Relaxed structures from a DFT study of interstitial H in amorphous In-Ga-Zn oxide (In:Ga:Zn = 2:2:1)

They can include metastable forms and reference structures, such as a clean host or a free molecule. Learned potentials proposed many of the starting structures, and made any amorphous part.

A periodic cell (Ga28HIn28O98Zn14, charge +1), relaxed in r2SCAN:
169
Lattice="12.8972 0 0 0 12.8972 0 0 0 12.8972" pbc="T T T"
O 9.505 2.326 0.135
O 10.181 4.937 0.257
Zn 0.98 12.467 0.297
Ga 8.088 3.564 0.361
O 9.252 7.916 0.468
O 7.133 10.189 0.543
O 1.989 1.074 0.714
Ga 11.279 3.473 0.733
H 12.868 7.004 0.735
In 5.426 1.342 0.76
O 11.764 10.591 0.822
Ga 10.54 6.645 0.92
O 4.785 12.114 0.871
O 12.861 4.662 1.113
Ga 10.132 11.457 1.067
Ga 4.28 4.483 1.196
O 12.201 7.524 1.229
O 1.95 8.717 1.419
Ga 8.23 9.017 1.504
In 3.237 10.78 1.481
O 7.163 0.614 1.582
O 5.907 5.362 1.632
O 4.195 2.748 1.705
O 2.815 5.503 1.652
Zn 6.648 11.705 1.723
Zn 0.187 9.594 1.819
O 4.56 9.221 1.979
O 1.335 11.319 2.048
O 10.14 0.081 2.13
O 8.184 3.674 2.213
O 9.353 10.281 2.236
In 8.775 1.656 2.325
Zn 2.585 1.796 2.401
Ga 1.262 4.761 2.39
O 10.929 3.038 2.518
O 10.559 6.237 2.796
In 2.987 7.417 2.754
O 7.24 8.429 2.915
O 1.386 3.133 3.134
O 12.785 0.552 3.237
Zn 9.664 4.555 3.237
Ga 5.808 9.51 3.345
Ga 6.165 5.61 3.406
O 0.893 6.254 3.433
Ga 12.077 7.119 3.362
O 12.175 9.028 3.418
O 6.351 11.264 3.583
Ga 1.292 12.364 3.613
Ga 11.1 0.024 3.699
O 2.964 0.218 3.684
O 4.55 6.505 3.807
Zn 10.314 9.796 3.83
In 12.468 2.587 4.065
O 7.53 1.362 4.272
O 2.434 8.641 4.334
O 5.859 4.123 4.512
O 7.505 6.2 4.452
O 10.572 11.506 4.683
O 10.741 1.448 4.818
O 9.761 8.332 4.893
Ga 6.061 2.361 4.966
Zn 7.476 12.202 4.96
In 7.732 8.184 5.126
O 5.619 8.903 5.093
In 0.507 9.283 5.112
O 0.936 11.326 5.064
O 9.146 4.098 5.161
O 11.986 4.412 5.228
O 2.498 4.526 5.41
O 12.484 7.319 5.355
In 0.755 5.578 5.603
In 3.952 12.745 5.552
O 4.389 1.934 5.669
In 4.094 5.714 5.682
In 8.99 2.03 5.764
O 0.677 2.131 5.81
Ga 3.427 8.982 5.855
Zn 2.483 2.655 6.042
O 4.024 10.694 6.015
O 7.803 10.238 6.114
In 7.321 4.953 6.152
Ga 10.548 4.507 6.344
Ga 5.886 10.411 6.327
O 5.977 12.371 6.324
O 8.709 0.108 6.552
In 10.897 7.981 6.556
O 6.951 2.592 6.663
O 11.885 9.961 6.711
In 10.552 11.914 6.71
O 3.88 7.485 6.828
O 1.738 9.269 6.877
O 2.551 0.037 7.12
O 5.419 5.114 7.128
O 7.477 7.123 7.062
In 0.979 11.582 7.122
Zn 12.329 1.997 7.227
O 10.444 6.055 7.281
O 10.326 2.903 7.371
O 12.218 0.045 7.609
O 1.363 6.053 7.577
Zn 5.636 7.484 7.74
In 5.128 3.202 7.885
In 7.135 0.419 7.962
O 8.258 4.746 8.039
O 5.961 9.517 7.994
O 2.989 2.957 8.088
Ga 1.56 7.844 8.068
O 9.676 8.392 8.242
Ga 8.86 6.572 8.263
In 8.22 9.987 8.281
O 9.982 11.161 8.539
O 5.316 1.226 8.769
Ga 9.082 3.304 8.789
O 12.713 8.027 8.797
In 3.249 0.787 8.907
O 0.02 2.818 8.896
In 1.561 4.37 8.898
In 11.548 9.817 8.862
O 0.499 11.077 9.141
O 7.149 11.618 9.208
Zn 5.334 10.726 9.349
O 8.079 1.89 9.367
O 2.622 8.537 9.441
O 5.526 7.337 9.701
In 12.689 0.248 9.815
O 3.707 11.691 9.791
O 5.397 3.671 9.932
O 3.113 5.711 9.888
O 8.47 6.614 10.111
O 10.977 1.384 10.217
O 10.06 4.056 10.204
O 1.736 0.823 10.272
Ga 11.752 3.204 10.314
O 0.026 5.019 10.272
Ga 3.789 7.389 10.301
In 2.092 10.43 10.364
O 8.051 9.292 10.517
In 12.572 7.125 10.635
Ga 7.053 7.721 10.609
In 6.275 1.919 10.694
Ga 4.038 4.429 10.829
O 11.12 9.483 10.858
Ga 9.496 5.449 11.328
O 2.532 3.512 11.411
O 5.483 10.592 11.389
O 7.388 0.354 11.533
In 9.409 0.893 11.472
O 10.762 6.819 11.549
Zn 9.622 8.467 11.467
In 7.572 11.176 11.469
O 0.78 9.268 11.62
O 4.473 0.966 11.669
O 12.739 12.134 11.69
Ga 4.295 11.997 11.796
Zn 2.486 1.626 11.882
O 3.71 8.203 11.979
Ga 12.184 10.424 11.956
O 12.275 3.011 12.094
In 0.905 4.551 12.171
O 7.842 5.051 12.177
O 1.055 6.665 12.173
O 2.678 11.189 12.325
O 9.546 11.777 12.256
O 4.658 5.176 12.376
O 6.523 7.605 12.374
O 6.495 2.831 12.632
Ga 1.981 8.177 12.572
Ga 6.329 5.864 12.79
Zn 5.384 9.146 12.843

A periodic cell (Ga28HIn28O98Zn14, charge +1), relaxed in HSE06:
169
Lattice="12.8972 0 0 0 12.8972 0 0 0 12.8972" pbc="T T T"
O 9.53 2.321 0.136
O 10.237 4.97 0.231
Ga 8.104 3.533 0.346
Zn 0.958 12.464 0.338
O 9.26 7.919 0.463
O 7.148 10.196 0.538
O 1.992 1.061 0.715
In 5.405 1.356 0.734
Ga 11.313 3.5 0.733
H 12.843 6.997 0.726
O 11.803 10.641 0.829
O 4.763 12.123 0.871
Ga 10.518 6.65 0.96
O 0.014 4.657 1.095
Ga 10.15 11.461 1.088
Ga 4.28 4.493 1.192
O 12.185 7.514 1.227
O 1.95 8.699 1.422
Ga 8.241 9.025 1.499
In 3.236 10.777 1.47
O 7.121 0.616 1.556
O 5.911 5.356 1.643
O 4.194 2.755 1.682
O 2.827 5.514 1.674
Zn 6.607 11.706 1.711
Zn 0.191 9.593 1.83
O 4.559 9.242 1.982
O 1.358 11.31 2.073
O 10.106 0.083 2.162
O 8.224 3.637 2.194
O 9.39 10.261 2.23
In 8.715 1.621 2.327
Zn 2.586 1.795 2.399
Ga 1.274 4.761 2.395
O 11.003 3.076 2.517
O 10.555 6.239 2.817
In 2.974 7.418 2.768
O 7.249 8.431 2.9
O 1.401 3.141 3.147
Zn 9.704 4.512 3.237
O 12.782 0.54 3.251
Ga 5.822 9.508 3.338
Ga 6.141 5.612 3.416
O 0.874 6.239 3.445
Ga 12.076 7.118 3.373
O 12.182 9.02 3.428
O 6.372 11.253 3.573
Ga 1.288 12.355 3.636
Ga 11.091 0.049 3.714
O 2.947 0.22 3.711
O 4.526 6.497 3.817
Zn 10.322 9.81 3.851
In 12.489 2.588 4.072
O 7.527 1.359 4.268
O 2.405 8.609 4.356
O 5.866 4.108 4.489
O 7.468 6.205 4.468
O 10.598 11.523 4.702
O 10.733 1.479 4.809
O 9.741 8.349 4.902
Ga 6.054 2.36 4.965
Zn 7.468 12.201 4.964
In 7.723 8.178 5.126
O 5.648 8.901 5.08
In 0.49 9.277 5.133
O 0.929 11.312 5.083
O 9.143 4.1 5.16
O 11.998 4.393 5.274
O 2.481 4.558 5.449
O 12.464 7.32 5.363
In 0.736 5.592 5.614
In 3.947 12.743 5.559
O 4.385 1.92 5.652
In 4.082 5.73 5.695
In 8.983 2.039 5.76
O 0.687 2.105 5.803
Ga 3.399 8.987 5.864
Zn 2.486 2.671 6.026
O 4.032 10.684 5.956
In 7.306 4.946 6.143
O 7.8 10.243 6.119
Ga 5.886 10.406 6.309
O 5.968 12.365 6.32
Ga 10.534 4.51 6.351
O 8.711 0.123 6.55
O 6.944 2.594 6.645
In 10.868 7.986 6.553
O 11.876 9.936 6.722
In 10.544 11.922 6.718
O 3.893 7.497 6.816
O 1.731 9.268 6.887
O 5.406 5.076 7.101
O 7.461 7.126 7.058
In 0.969 11.593 7.127
O 2.568 12.894 7.138
Zn 12.336 1.995 7.222
O 10.427 6.067 7.272
O 10.31 2.906 7.366
O 12.214 0.038 7.617
O 1.347 6.072 7.586
Zn 5.637 7.527 7.742
In 5.126 3.192 7.891
In 7.134 0.414 7.952
O 8.261 4.749 8.008
O 5.951 9.542 7.983
O 2.99 2.961 8.086
Ga 1.537 7.857 8.085
O 9.654 8.393 8.238
Ga 8.839 6.575 8.254
In 8.214 9.992 8.268
O 9.98 11.145 8.514
O 5.308 1.214 8.753
Ga 9.069 3.311 8.775
O 12.708 8.04 8.829
In 3.255 0.774 8.905
O 0.009 2.847 8.877
In 1.565 4.374 8.868
In 11.541 9.816 8.867
O 0.505 11.079 9.139
O 7.157 11.618 9.193
O 8.04 1.911 9.312
Zn 5.343 10.74 9.357
O 2.608 8.527 9.453
O 5.51 7.368 9.702
In 12.704 0.239 9.822
O 3.696 11.682 9.805
O 5.382 3.637 9.934
O 3.116 5.69 9.904
O 8.425 6.584 10.094
O 1.737 0.857 10.245
O 10.996 1.368 10.233
O 10.056 4.048 10.194
Ga 11.75 3.195 10.306
O 0.06 5.007 10.261
Ga 3.779 7.377 10.306
In 2.088 10.421 10.367
O 8.042 9.291 10.518
In 12.571 7.074 10.616
Ga 7.047 7.719 10.607
In 6.297 1.9 10.676
Ga 4.046 4.415 10.844
O 11.094 9.567 10.86
Ga 9.499 5.455 11.312
O 5.501 10.608 11.396
O 7.449 0.351 11.478
In 9.458 0.876 11.51
O 2.568 3.515 11.495
O 10.738 6.842 11.453
Zn 9.636 8.487 11.455
In 7.586 11.178 11.467
O 0.779 9.288 11.633
O 4.492 0.951 11.66
O 12.759 12.148 11.69
Ga 4.292 11.989 11.797
Zn 2.485 1.616 11.882
O 3.694 8.19 11.979
Ga 12.195 10.444 11.958
O 12.279 3.033 12.082
In 0.921 4.553 12.156
O 7.873 5.051 12.213
O 1.036 6.671 12.162
O 2.688 11.169 12.324
O 9.548 11.784 12.29
O 4.691 5.166 12.378
O 6.521 7.593 12.369
O 6.522 2.805 12.605
Ga 1.966 8.177 12.57
Ga 6.352 5.858 12.808
Zn 5.391 9.139 12.835

A periodic cell (Ga28HIn28O98Zn14, charge +1), relaxed in r2SCAN:
169
Lattice="12.8972 0 0 0 12.8972 0 0 0 12.8972" pbc="T T T"
O 9.475 2.338 0.125
O 10.229 4.983 0.24
Ga 8.043 3.554 0.349
Zn 0.95 12.462 0.323
O 9.251 7.908 0.457
O 7.117 10.184 0.546
O 1.926 1.114 0.703
Ga 11.257 3.481 0.72
In 5.37 1.329 0.772
O 11.775 10.698 0.825
Ga 10.661 6.708 0.889
O 4.739 12.091 0.877
O 12.889 4.571 1.139
Ga 10.117 11.494 1.078
Ga 4.275 4.479 1.192
O 12.236 7.58 1.29
O 1.965 8.712 1.439
In 3.195 10.7 1.443
Ga 8.237 9.01 1.496
O 7.108 0.613 1.596
O 5.899 5.358 1.63
O 4.152 2.75 1.712
O 2.817 5.499 1.67
Zn 0.068 9.452 1.714
Zn 6.608 11.695 1.72
O 4.563 9.193 1.99
O 1.316 11.297 2.016
O 10.12 0.107 2.171
O 8.157 3.681 2.201
O 9.351 10.29 2.223
In 8.73 1.658 2.306
Zn 2.539 1.795 2.398
Ga 1.268 4.767 2.414
O 10.891 3.03 2.516
O 10.573 6.214 2.79
In 3.016 7.412 2.755
O 7.248 8.446 2.927
O 1.381 3.145 3.22
Zn 9.61 4.605 3.197
Ga 12.116 7.164 3.188
O 12.782 0.545 3.283
Ga 5.808 9.517 3.345
Ga 6.178 5.59 3.403
O 0.899 6.247 3.464
O 12.17 9.087 3.453
O 6.337 11.272 3.593
Ga 1.282 12.303 3.574
Ga 11.086 0.025 3.735
O 2.913 0.24 3.698
O 4.573 6.494 3.819
Zn 10.316 9.801 3.816
In 12.427 2.593 3.998
O 7.569 1.36 4.271
O 2.466 8.622 4.348
O 7.521 6.198 4.442
O 5.901 4.104 4.513
O 10.493 11.522 4.694
O 10.835 1.441 4.925
O 9.734 8.373 4.91
Ga 6.089 2.344 4.968
Zn 7.512 12.16 4.977
In 7.717 8.19 5.129
O 5.591 8.921 5.1
In 0.533 9.262 5.084
O 0.937 11.321 5.066
O 9.186 4.096 5.151
O 12.123 4.214 5.45
O 2.499 4.581 5.392
O 12.481 7.336 5.363
In 3.944 12.73 5.526
O 4.405 1.909 5.62
In 0.745 5.634 5.607
In 4.105 5.756 5.703
In 9.007 2.029 5.762
O 0.798 2.006 5.872
Ga 3.459 8.981 5.86
H 1.061 1.081 6.012
Zn 2.639 2.781 6.026
In 7.335 4.957 6.143
O 7.786 10.257 6.116
O 4.007 10.705 6.073
Ga 5.878 10.426 6.343
O 5.972 12.384 6.311
Ga 10.559 4.508 6.358
In 10.9 8.001 6.537
O 8.719 0.118 6.566
O 6.959 2.577 6.674
O 11.908 9.993 6.736
In 10.568 11.915 6.723
O 3.89 7.498 6.858
O 1.74 9.261 6.878
O 2.467 0.045 7.057
O 5.432 5.107 7.12
O 7.466 7.13 7.065
In 0.986 11.445 7.15
Zn 12.177 2.025 7.251
O 10.433 6.069 7.26
O 10.29 2.907 7.393
O 12.256 0.061 7.568
O 1.366 6.056 7.588
Zn 5.639 7.497 7.782
In 5.162 3.221 7.925
In 7.127 0.431 7.956
O 8.252 4.757 8.035
O 5.963 9.528 8.005
O 3.011 2.971 8.053
Ga 1.546 7.842 8.081
O 9.675 8.406 8.231
Ga 8.858 6.587 8.264
In 8.211 10.005 8.292
O 9.974 11.177 8.544
O 5.293 1.225 8.763
O 0.008 2.842 8.843
Ga 9.051 3.32 8.817
O 12.702 8.027 8.811
In 3.227 0.765 8.857
In 1.569 4.371 8.917
In 11.514 9.799 8.881
O 0.485 11.057 9.167
O 7.133 11.638 9.209
O 8.06 1.897 9.388
O 2.608 8.53 9.449
Zn 5.317 10.734 9.356
O 5.502 7.361 9.734
In 12.688 0.245 9.794
O 3.173 5.692 9.812
O 3.669 11.682 9.772
O 5.415 3.669 9.96
O 8.463 6.62 10.113
O 1.724 0.868 10.222
O 10.973 1.397 10.178
O 10.046 4.069 10.212
Ga 11.754 3.229 10.294
O 12.884 4.981 10.266
Ga 3.753 7.379 10.343
In 2.07 10.387 10.401
O 8.035 9.306 10.514
In 12.603 7.103 10.646
Ga 7.048 7.729 10.617
In 6.244 1.898 10.712
Ga 4.033 4.43 10.829
O 11.051 9.576 10.872
In 9.399 0.915 11.438
O 2.509 3.516 11.361
Ga 9.51 5.47 11.351
O 5.468 10.607 11.388
O 7.376 0.362 11.544
O 10.773 6.86 11.517
Zn 9.614 8.49 11.485
In 7.561 11.185 11.483
O 4.44 0.961 11.679
O 0.723 9.231 11.663
O 12.759 12.151 11.667
Ga 4.266 11.995 11.796
Zn 2.444 1.627 11.861
O 1.269 6.584 11.936
O 3.666 8.245 11.997
Ga 12.165 10.458 11.958
O 12.248 3 12.082
In 0.883 4.54 12.184
O 7.84 5.048 12.178
O 2.645 11.197 12.312
O 9.522 11.822 12.273
O 4.643 5.188 12.375
O 6.517 7.606 12.383
Ga 1.917 8.109 12.622
O 6.442 2.83 12.651
Ga 6.325 5.865 12.788
Zn 5.364 9.139 12.83

A periodic cell (Ga28HIn28O98Zn14, charge +1), relaxed in HSE06:
169
Lattice="12.8972 0 0 0 12.8972 0 0 0 12.8972" pbc="T T T"
O 9.482 2.307 0.149
O 10.248 4.972 0.165
Ga 8.06 3.526 0.323
O 9.197 7.932 0.376
Zn 0.923 12.468 0.35
O 7.112 10.187 0.541
O 1.942 1.094 0.698
In 5.332 1.361 0.749
Ga 11.298 3.524 0.739
Ga 10.584 6.729 0.758
O 11.813 10.736 0.856
O 4.707 12.091 0.871
O 0.046 4.607 1.134
O 12.178 7.609 1.139
Ga 10.132 11.48 1.116
Ga 4.256 4.519 1.258
O 1.979 8.692 1.444
In 3.195 10.706 1.419
Ga 8.244 9.019 1.478
O 7.038 0.626 1.582
O 5.9 5.372 1.649
O 4.131 2.772 1.701
Zn 0.083 9.461 1.74
Zn 6.554 11.703 1.699
O 2.829 5.563 1.802
O 4.564 9.207 2.036
O 1.332 11.276 2.032
O 10.073 0.098 2.209
O 8.177 3.65 2.172
O 9.412 10.229 2.228
In 8.663 1.625 2.295
Zn 2.523 1.794 2.4
O 10.956 3.096 2.525
Ga 1.262 4.797 2.474
O 10.473 6.25 2.661
In 3.207 7.515 2.728
Ga 12.07 7.1 2.942
O 7.286 8.425 2.906
O 1.375 3.151 3.226
Zn 9.615 4.594 3.179
O 12.78 0.541 3.296
Ga 6.224 5.583 3.417
Ga 5.872 9.508 3.357
O 12.19 8.926 3.468
O 0.642 6.157 3.557
O 6.392 11.256 3.573
Ga 1.273 12.291 3.584
Ga 11.081 0.036 3.746
O 2.892 0.233 3.706
O 4.639 6.494 3.845
Zn 10.351 9.77 3.855
In 12.435 2.601 4.021
O 7.575 1.351 4.263
O 7.57 6.182 4.448
O 2.487 8.518 4.383
O 5.967 4.074 4.478
O 10.56 11.507 4.703
O 10.832 1.458 4.91
Ga 6.09 2.329 4.969
O 9.794 8.347 4.972
O 0.932 11.263 5.043
Zn 7.523 12.171 4.972
O 9.192 4.084 5.145
In 7.774 8.165 5.131
O 5.708 8.894 5.094
In 0.581 9.216 5.064
O 2.48 4.638 5.374
O 12.116 4.192 5.521
In 3.931 12.73 5.52
O 4.393 1.897 5.573
In 9.008 2.03 5.75
In 0.703 5.63 5.682
In 4.082 5.797 5.711
O 0.825 2.01 5.893
O 12.735 7.465 5.861
Ga 3.419 9 5.907
O 4.062 10.688 5.909
Zn 2.656 2.831 5.999
H 1.106 1.097 6.054
In 7.32 4.938 6.129
O 7.828 10.273 6.115
Ga 5.914 10.423 6.29
O 5.969 12.384 6.292
Ga 10.528 4.504 6.38
O 8.728 0.128 6.551
In 10.938 8.026 6.621
O 6.949 2.55 6.663
In 10.56 11.919 6.736
O 3.927 7.521 6.847
O 11.911 10.076 6.805
O 1.772 9.315 6.916
O 5.41 5.048 7.063
O 7.453 7.125 7.052
In 0.915 11.434 7.136
O 2.458 12.876 7.05
Zn 12.191 2.046 7.265
O 10.409 6.077 7.253
O 10.274 2.897 7.393
O 12.242 0.078 7.583
O 1.403 6.022 7.659
Zn 5.656 7.57 7.764
In 7.117 0.439 7.928
In 5.154 3.215 7.945
O 3.009 2.964 8.04
O 8.251 4.751 7.999
Ga 1.437 7.845 8.049
O 5.96 9.576 7.97
Ga 8.837 6.591 8.239
O 9.647 8.418 8.247
In 8.207 10.031 8.276
O 9.952 11.194 8.552
O 5.268 1.213 8.745
In 3.212 0.744 8.825
Ga 9.029 3.31 8.794
O 0.005 2.845 8.875
In 1.583 4.353 8.948
O 12.646 8.052 8.858
In 11.505 9.854 8.922
O 0.481 11.081 9.187
O 7.132 11.658 9.189
O 8.001 1.915 9.323
Zn 5.329 10.771 9.34
O 2.53 8.494 9.445
O 5.47 7.412 9.709
In 12.699 0.252 9.805
O 3.656 11.672 9.772
O 3.186 5.663 9.857
O 5.398 3.637 9.977
O 8.417 6.599 10.083
O 1.733 0.871 10.2
O 10.982 1.384 10.217
O 10.03 4.049 10.188
Ga 11.743 3.223 10.315
O 12.88 4.975 10.284
Ga 3.719 7.376 10.31
In 2.066 10.365 10.38
O 7.993 9.309 10.496
Ga 7.021 7.719 10.597
In 6.266 1.871 10.694
In 12.59 7.074 10.651
Ga 4.041 4.409 10.87
O 11.036 9.636 10.898
Ga 9.48 5.456 11.298
O 2.501 3.511 11.379
Zn 9.595 8.518 11.415
O 5.481 10.636 11.38
O 7.442 0.358 11.498
In 9.457 0.876 11.502
O 10.728 6.868 11.458
In 7.566 11.19 11.474
O 4.457 0.95 11.676
O 0.722 9.26 11.682
O 12.735 12.18 11.686
Zn 2.437 1.617 11.85
Ga 4.248 11.992 11.78
O 1.255 6.597 11.934
O 3.651 8.249 11.974
Ga 12.176 10.476 11.981
O 12.255 3.014 12.1
In 0.891 4.548 12.178
O 7.84 5.042 12.189
O 2.648 11.174 12.296
O 9.514 11.804 12.326
O 4.63 5.162 12.424
O 6.48 7.574 12.351
O 6.465 2.803 12.62
Ga 1.907 8.121 12.613
Ga 6.32 5.842 12.8
Zn 5.374 9.14 12.764

A periodic cell (Ga28HIn28O98Zn14, charge +1), relaxed in r2SCAN:
169
Lattice="12.8972 0 0 0 12.8972 0 0 0 12.8972" pbc="T T T"
O 9.475 2.291 0.188
O 10.248 4.933 0.174
O 9.167 7.843 0.31
Zn 0.935 12.493 0.344
Ga 8.054 3.52 0.37
O 7.061 10.161 0.531
O 2.024 1.067 0.728
Ga 10.61 6.704 0.724
In 5.347 1.361 0.757
Ga 11.308 3.491 0.759
O 11.718 10.634 0.898
O 4.743 12.109 0.872
O 12.187 7.611 1.115
O 0.014 4.655 1.161
Ga 10.039 11.363 1.151
Ga 4.34 4.558 1.378
O 1.923 8.733 1.44
Ga 8.168 8.916 1.363
In 3.184 10.794 1.477
O 7.064 0.639 1.616
O 5.991 5.467 1.69
Zn 6.604 11.713 1.684
O 4.194 2.797 1.764
O 2.85 5.572 1.806
Zn 0.081 9.493 1.794
O 1.278 11.296 2.049
O 4.498 9.257 2.084
O 8.168 3.628 2.236
O 10.058 12.884 2.21
In 8.75 1.596 2.312
O 9.3 10.073 2.256
Zn 2.581 1.813 2.418
O 10.941 3.031 2.532
Ga 1.282 4.797 2.474
O 10.481 6.24 2.645
O 7.02 8.182 2.624
In 3.032 7.539 2.762
Ga 12.096 7.072 2.908
O 12.769 0.555 3.223
O 1.392 3.141 3.165
Zn 9.705 4.555 3.191
Ga 6.352 6.491 3.169
Ga 5.856 9.504 3.353
H 6.897 3.78 3.46
O 0.749 6.248 3.527
O 12.172 8.886 3.499
O 6.573 11.168 3.54
Ga 1.269 12.351 3.596
O 2.942 0.21 3.66
Ga 11.108 12.88 3.727
O 4.619 6.642 3.792
Zn 10.325 9.693 3.861
In 12.477 2.589 4.088
O 6.279 3.829 4.234
O 7.657 1.232 4.282
O 2.404 8.578 4.424
O 7.529 6.295 4.509
O 10.539 11.448 4.677
O 10.819 1.402 4.877
Ga 6.14 2.151 5.005
Zn 7.638 12.14 4.959
O 9.169 4.076 5.132
O 9.886 8.275 5.054
O 5.898 8.873 5.081
In 0.504 9.305 5.121
O 0.91 11.341 5.064
O 11.969 4.452 5.241
O 2.523 4.622 5.291
In 7.89 8.202 5.418
In 3.925 12.75 5.526
O 4.405 1.929 5.608
In 4.061 5.865 5.639
In 0.737 5.589 5.668
O 4.142 10.665 5.686
In 9.06 2.002 5.78
O 0.715 2.213 5.837
Ga 3.332 9.073 5.944
Zn 2.524 2.768 5.999
In 7.335 4.887 6.043
O 0.036 7.506 6.075
O 7.906 10.296 6.188
Ga 5.953 10.449 6.248
O 6.007 12.395 6.245
Ga 10.535 4.512 6.356
O 8.761 0.098 6.591
O 6.983 2.472 6.679
In 10.574 11.895 6.729
O 5.401 4.916 6.833
O 3.921 7.567 6.809
In 11.035 7.973 6.755
O 11.911 10.076 6.804
O 1.778 9.425 6.977
O 2.584 12.814 7.126
O 7.39 7.094 7.16
In 0.932 11.555 7.16
Zn 12.374 1.999 7.252
O 10.398 6.043 7.311
O 10.335 2.909 7.38
O 12.226 0.062 7.638
O 1.423 5.945 7.674
Zn 5.606 7.644 7.773
In 7.14 0.435 7.939
In 5.123 3.174 7.892
Ga 1.334 7.814 7.942
O 5.917 9.623 7.935
O 2.991 2.913 8.047
O 8.211 4.71 7.985
Ga 8.809 6.541 8.284
O 9.606 8.385 8.271
In 8.231 10.042 8.352
O 9.971 11.214 8.594
O 5.294 1.199 8.761
Ga 9.056 3.292 8.776
O 12.556 8.029 8.81
In 3.225 0.759 8.892
O 0.031 2.744 8.964
In 1.599 4.295 9
In 11.547 9.916 8.961
O 0.482 11.104 9.226
O 7.123 11.659 9.228
Zn 5.309 10.78 9.338
O 8.053 1.888 9.36
O 2.418 8.428 9.419
O 5.418 7.45 9.702
O 3.65 11.659 9.796
In 12.685 0.277 9.861
O 5.404 3.657 9.94
O 3.213 5.636 9.857
O 8.389 6.582 10.123
O 10.032 4.046 10.185
O 1.744 0.812 10.284
O 10.949 1.382 10.262
Ga 11.736 3.206 10.348
O 12.867 4.956 10.299
Ga 3.65 7.368 10.294
In 2.068 10.33 10.385
O 7.968 9.294 10.494
In 12.615 7.078 10.639
Ga 6.977 7.716 10.594
In 6.274 1.893 10.69
Ga 4.066 4.402 10.899
O 11.006 9.624 10.914
O 2.492 3.502 11.335
Ga 9.478 5.429 11.315
Zn 9.582 8.456 11.345
O 5.45 10.623 11.377
In 9.421 0.851 11.528
O 10.746 6.833 11.453
In 7.529 11.184 11.482
O 7.39 0.362 11.558
O 4.452 0.965 11.665
O 0.677 9.239 11.664
Ga 4.228 12 11.781
O 12.668 12.181 11.76
Zn 2.457 1.631 11.883
O 1.293 6.587 11.923
O 3.606 8.293 11.943
Ga 12.134 10.459 12.027
O 12.282 2.98 12.134
In 0.896 4.545 12.205
O 7.845 5.028 12.212
O 2.625 11.185 12.322
O 6.443 7.59 12.354
O 9.458 11.75 12.354
O 4.642 5.128 12.478
O 6.458 2.826 12.635
Ga 1.872 8.136 12.623
Ga 6.325 5.845 12.789
Zn 5.298 9.146 12.758
